Relaxed structures from a DFT study of the aqueous equilibrium [Fe(C2O4)(H2O)4]⁺ ⇌ [Fe(C2O4)(OH)(H2O)3] + H⁺; ligand, in any protonation state: oxalate

They can include metastable forms and fragments. Learned potentials proposed many of the starting structures.

A dissolved species (2 C, 1 Fe, 8 H and 8 O atoms, charge +1, sextet), relaxed in B3LYP-D4 in a continuum of water:
19
pbc="F F F"
Fe 0.123 0.112 0.09
O -0.265 -0.769 -1.608
C -1.147 -1.724 -1.587
O -1.512 -2.38 -2.547
C -1.729 -1.973 -0.154
O -1.222 -1.18 0.737
O -2.568 -2.835 0.046
O 1.735 -1.155 0.466
O -1.269 1.614 -0.289
O 1.546 1.456 -0.632
O 0.31 0.809 2.039
H 2.453 -0.811 1.025
H 2.158 -1.553 -0.315
H -1.477 1.773 -1.226
H -1.105 2.486 0.11
H 1.344 2.407 -0.638
H 2.472 1.361 -0.351
H 0.572 1.735 2.177
H -0.42 0.628 2.656

A dissolved species (2 C, 1 Fe, 8 H and 8 O atoms, charge +1, sextet), relaxed in B3LYP-D4 in a continuum of water:
19
pbc="F F F"
Fe -0.051 0.174 0.03
O -1.041 -1.53 0.145
C -0.506 -2.544 -0.461
O -0.959 -3.676 -0.504
C 0.841 -2.181 -1.174
O 1.168 -0.932 -1.018
O 1.478 -3.013 -1.795
O -1.537 1.061 1.182
O -1.075 0.823 -1.662
O 1.035 1.95 -0.129
O 1.038 -0.168 1.776
H -1.306 1.867 1.676
H -2.036 0.491 1.793
H -1.593 1.643 -1.581
H -0.556 0.904 -2.482
H 0.64 2.709 -0.59
H 1.488 2.297 0.659
H 0.993 0.509 2.473
H 1.979 -0.385 1.661

A dissolved species (2 C, 1 Fe, 10 H and 9 O atoms, charge +1, sextet), relaxed in B3LYP-D4 in a continuum of water:
22
pbc="F F F"
Fe 0.005 0.042 0.115
O 1.972 -0.462 -0.148
C 2.263 -1.176 -1.179
O 3.385 -1.547 -1.505
C 1.009 -1.558 -2.021
O -0.089 -1.075 -1.537
O 1.1 -2.245 -3.029
O 0.883 1.81 -0.714
O 0.605 -0.999 1.923
O -1.626 1.091 -0.963
O -1.68 -1.197 0.686
O -0.583 1.452 1.617
H 0.365 2.63 -0.644
H 1.778 2.013 -0.393
H 1.507 -0.777 2.209
H 0.043 -0.927 2.713
H -1.801 0.651 -1.812
H -2.476 1.09 -0.491
H -2.132 -0.921 1.502
H -2.375 -1.258 0.01
H -1.038 2.253 1.306
H -1.117 1.11 2.354

A dissolved species (2 C, 1 Fe, 8 H and 8 O atoms, charge +1, sextet), relaxed in B3LYP-D4 in a continuum of water:
19
pbc="F F F"
Fe 0.178 -0.066 -0.02
O -1.407 -0.164 -1.193
C -2.549 0.093 -0.635
O -3.636 0.086 -1.187
C -2.414 0.432 0.888
O -1.183 0.382 1.305
O -3.386 0.707 1.57
O 0.537 1.951 -0.405
O 1.83 0.035 1.249
O 1.355 -0.555 -1.662
O 0.121 -2.091 0.461
H 1.416 2.192 -0.747
H 0.348 2.566 0.326
H 2.327 -0.776 1.452
H 2.482 0.746 1.121
H 2.279 -0.25 -1.672
H 0.992 -0.378 -2.548
H 0.946 -2.597 0.359
H -0.234 -2.315 1.339

A dissolved species (2 C, 1 Fe, 8 H and 8 O atoms, charge +1, sextet), relaxed in B3LYP-D4 in a continuum of water:
19
pbc="F F F"
Fe -0.063 0.169 0.033
O 0.589 -1.467 0.875
C 0.586 -2.544 0.146
O 0.946 -3.651 0.508
C 0.055 -2.287 -1.305
O -0.287 -1.052 -1.502
O -0.009 -3.189 -2.124
O -0.812 1.707 -1.15
O 1.864 0.751 -0.5
O -1.996 -0.129 0.746
O 0.185 1.419 1.687
H -0.55 2.619 -0.938
H -0.744 1.612 -2.116
H 2.031 1.704 -0.607
H 2.588 0.405 0.051
H -2.078 -0.645 1.567
H -2.558 0.658 0.856
H -0.601 1.795 2.12
H 0.854 2.124 1.651

A dissolved species (2 C, 1 Fe, 8 H and 8 O atoms, charge +1, sextet), relaxed in B3LYP-D4 in a continuum of water:
19
pbc="F F F"
Fe -0.182 -0.002 -0.045
O 3.432 -1.695 -0.099
C 2.398 -1.078 0.098
O 1.328 -1.13 -0.631
C 2.252 -0.108 1.319
O 1.083 0.46 1.368
O 3.161 0.065 2.111
O -1.066 -1.491 1.109
O -1.263 -0.725 -1.668
O 0.399 1.632 -1.203
O -1.748 1.213 0.602
H -0.997 -1.389 2.074
H -1.993 -1.714 0.918
H -2.004 -0.191 -2.004
H -0.764 -1.033 -2.444
H -0.27 2.022 -1.793
H 0.807 2.372 -0.721
H -2.566 0.806 0.936
H -2.007 1.987 0.074

A dissolved species with 12 outer waters (2 C, 1 Fe, 32 H and 20 O atoms, charge +1, sextet), relaxed in B3LYP-D4 in a continuum of water:
55
pbc="F F F"
Fe -0.295 -0.324 -0.15
O -0.684 -1.389 -1.769
C -1.322 -2.494 -1.619
O -1.493 -3.339 -2.493
C -1.869 -2.691 -0.167
O -1.513 -1.74 0.633
O -2.551 -3.663 0.127
O 1.353 -1.453 0.147
O -1.872 0.956 -0.716
O 0.95 1.065 -1.128
O -0.193 0.608 1.633
H 2.027 -1.191 0.836
H 1.831 -1.795 -0.669
H -2.058 0.885 -1.705
H -1.601 1.897 -0.576
H 0.533 1.963 -1.114
H 1.823 1.177 -0.654
H 0.258 1.496 1.691
H -0.997 0.629 2.229
O -2.195 0.785 -3.331
H -1.26 0.691 -3.635
H -2.512 1.611 -3.727
O 3.025 -0.685 2.056
H 3.811 -1.238 2.185
H 2.452 -0.821 2.863
O -0.503 3.295 -0.545
H -0.602 4.16 -0.969
H 0.002 3.434 0.288
O 1.091 2.947 1.635
H 1.298 3.399 2.467
H 1.945 2.607 1.274
O 2.559 -2.414 -1.989
H 1.959 -2.422 -2.779
H 3.32 -1.877 -2.256
O 3.073 1.518 0.438
H 3.961 1.768 0.14
H 3.184 0.756 1.058
O 1.415 -1.154 4.146
H 1.264 -0.376 4.705
H 0.509 -1.446 3.864
O 0.848 -2.372 -4.156
H 0.031 -2.747 -3.773
H 0.698 -1.4 -4.136
O -1.118 -1.96 3.428
H -1.191 -2.063 2.456
H -1.628 -1.138 3.579
O 0.506 0.418 -3.877
H 0.961 1.022 -4.483
H 0.828 0.65 -2.979
O -2.372 0.542 3.141
H -3.076 0.535 2.44
H -2.558 1.305 3.709
O -4.016 0.393 1.002
H -3.337 0.607 0.323
H -4.699 1.073 0.903

A dissolved species (2 C, 1 Fe, 7 H and 8 O atoms, sextet), relaxed in B3LYP-D4 in a continuum of water:
18
pbc="F F F"
Fe 0.395 -0.167 0.105
O -1.293 -1.22 0.461
C -2.104 -0.728 1.331
O -3.172 -1.224 1.682
C -1.61 0.622 1.951
O -0.474 1.015 1.485
O -2.281 1.206 2.797
O 1.762 1.368 -0.457
O 0.902 -1.466 -1.522
O -0.746 0.847 -1.453
O 1.644 -1.008 1.186
H 2.479 1.508 0.184
H 1.393 2.248 -0.645
H 1.793 -1.854 -1.497
H 0.773 -1.138 -2.427
H -1.584 0.403 -1.666
H -0.307 1.003 -2.305
H 2.43 -1.415 0.789

A dissolved species (2 C, 1 Fe, 5 H and 7 O atoms, sextet), relaxed in B3LYP-D4 in a continuum of water:
15
pbc="F F F"
Fe -0.343 0.019 0.433
O 1.57 -0.502 0.321
C 1.922 -1.187 -0.719
O 3.048 -1.604 -0.955
C 0.737 -1.455 -1.705
O -0.378 -0.932 -1.307
O 0.901 -2.098 -2.733
O -1.352 -0.971 1.589
O 0.294 1.496 1.769
O -1.446 1.518 -0.483
H -1.708 -1.826 1.298
H 1.101 1.985 1.534
H -0.356 2.162 2.054
H -2.066 1.248 -1.182
H -1.923 2.147 0.086

A dissolved species (2 C, 1 Fe, 7 H and 8 O atoms, sextet), relaxed in B3LYP-D4 in a continuum of water:
18
pbc="F F F"
Fe -0.321 0.469 0.109
O 1.374 -2.644 -1.884
C 0.805 -1.64 -1.459
O 0.71 -1.284 -0.229
C 0.107 -0.652 -2.456
O -0.446 0.362 -1.88
O 0.115 -0.868 -3.664
O -2.055 -0.767 0.321
O 1.581 1.446 -0.028
O 0.098 0.059 2.172
O -1.239 2.038 0.438
H -1.862 -1.706 0.484
H -2.671 -0.495 1.022
H 2.346 0.866 0.126
H 1.7 2.207 0.566
H 0.81 -0.588 2.317
H 0.335 0.837 2.705
H -1.387 2.358 1.341

A dissolved species (2 C, 1 Fe, 7 H and 8 O atoms, sextet), relaxed in B3LYP-D4 in a continuum of water:
18
pbc="F F F"
Fe 0.187 -0.373 0.395
O 2.489 0.534 -2.781
C 1.627 0.393 -1.92
O 1.749 -0.313 -0.845
C 0.232 1.093 -2.058
O -0.564 0.855 -1.079
O -0.012 1.793 -3.04
O 0.839 1.421 1.366
O -0.694 -1.98 -0.709
O -1.735 -0.097 1.311
O 0.85 -1.478 1.72
H 0.348 2.222 1.113
H 0.822 1.393 2.338
H -1.086 -2.685 -0.167
H -1.385 -1.708 -1.336
H -1.716 0.043 2.273
H -2.25 0.642 0.947
H 0.3 -1.757 2.469

A dissolved species (2 C, 1 Fe, 7 H and 8 O atoms, sextet), relaxed in B3LYP-D4 in a continuum of water:
18
pbc="F F F"
Fe 0.126 0.118 -0.413
O -0.784 1.437 0.817
C -2.001 1.172 1.145
O -2.714 1.853 1.876
C -2.542 -0.155 0.513
O -1.679 -0.756 -0.231
O -3.687 -0.534 0.737
O 0.982 -1.663 -1.214
O 1.993 1.131 -0.17
O 0.769 -0.898 1.413
O -0.096 0.89 -2.084
H 0.798 -2.491 -0.739
H 0.751 -1.831 -2.143
H 2.443 1.393 -0.991
H 2.671 0.722 0.393
H 1.697 -1.177 1.477
H 0.597 -0.377 2.216
H 0.677 1.167 -2.601

A dissolved species (2 C, 1 Fe, 5 H and 7 O atoms, sextet), relaxed in B3LYP-D4 in a continuum of water:
15
pbc="F F F"
Fe 0.458 -0.126 -0.212
O -0.609 -0.785 1.322
C -1.848 -1.079 1.083
O -2.651 -1.505 1.9
C -2.259 -0.831 -0.406
O -1.287 -0.38 -1.129
O -3.398 -1.056 -0.792
O 1.573 -1.328 -1.015
O 1.761 0.643 1.232
O 0.532 1.738 -1.116
H 2.39 -1.594 -0.562
H 1.367 1.142 1.969
H 2.522 1.165 0.922
H 0.048 1.834 -1.955
H 1.4 2.16 -1.242

A dissolved species (2 C, 1 Fe, 7 H and 8 O atoms, sextet), relaxed in B3LYP-D4 in a continuum of water:
18
pbc="F F F"
Fe -0.008 -0.553 -0.146
O -2.197 1.472 2.58
C -1.449 1.064 1.697
O -1.303 -0.169 1.346
C -0.559 2.061 0.878
O 0.169 1.488 -0.01
O -0.603 3.267 1.116
O -1.52 -0.174 -1.609
O 1.625 -0.639 1.237
O 1.409 -0.452 -1.736
O -0.187 -2.392 -0.239
H -1.494 0.719 -1.991
H -1.533 -0.788 -2.363
H 2.18 0.159 1.263
H 2.234 -1.386 1.119
H 2.055 -1.179 -1.758
H 1.93 0.367 -1.778
H -0.748 -2.864 0.397

A dissolved species with 12 outer waters (2 C, 1 Fe, 31 H and 20 O atoms, sextet), relaxed in B3LYP-D4 in a continuum of water:
54
pbc="F F F"
Fe 0.047 0.466 -0.25
O 2.829 1.687 -2.906
C 1.848 1.534 -2.176
O 1.845 0.881 -1.072
C 0.451 2.127 -2.549
O -0.48 1.757 -1.761
O 0.314 2.877 -3.522
O 0.27 2.119 1.042
O -0.399 -1.052 -1.581
O -1.987 0.474 0.316
O 0.777 -0.787 0.991
H -0.396 2.093 1.77
H 1.165 2.158 1.485
H -0.548 -1.956 -1.169
H -1.172 -0.885 -2.192
H -2.138 0.953 1.171
H -2.585 0.879 -0.37
H 0.176 -1.53 1.168
O -0.811 -3.424 -0.456
H 0.1 -3.779 -0.304
H -1.153 -3.143 0.419
O 1.663 -0.241 3.403
H 1.39 -0.478 2.465
H 2.291 -0.927 3.676
O 1.787 -4.305 -0.306
H 2.328 -3.479 -0.193
H 2.029 -4.871 0.442
O 2.605 2.12 2.351
H 2.425 1.273 2.827
H 3.349 1.924 1.761
O 4.323 -0.692 -2.169
H 3.926 0.172 -2.409
H 5.25 -0.492 -1.969
O 3.097 -1.949 0.072
H 3.459 -1.473 -0.707
H 2.294 -1.45 0.356
O -2.481 3.505 -3.249
H -1.533 3.31 -3.424
H -2.895 3.554 -4.124
O -3.507 1.495 -1.675
H -4.459 1.638 -1.571
H -3.166 2.256 -2.215
O -0.997 -0.661 3.992
H -0.014 -0.56 3.949
H -1.206 -0.884 4.911
O -2.492 -0.576 -3.17
H -3.091 -1.338 -3.2
H -2.978 0.12 -2.666
O -1.973 -2.08 1.737
H -2.15 -1.297 1.182
H -1.63 -1.698 2.575
O -1.806 1.608 2.736
H -1.592 0.836 3.319
H -2.397 2.19 3.237
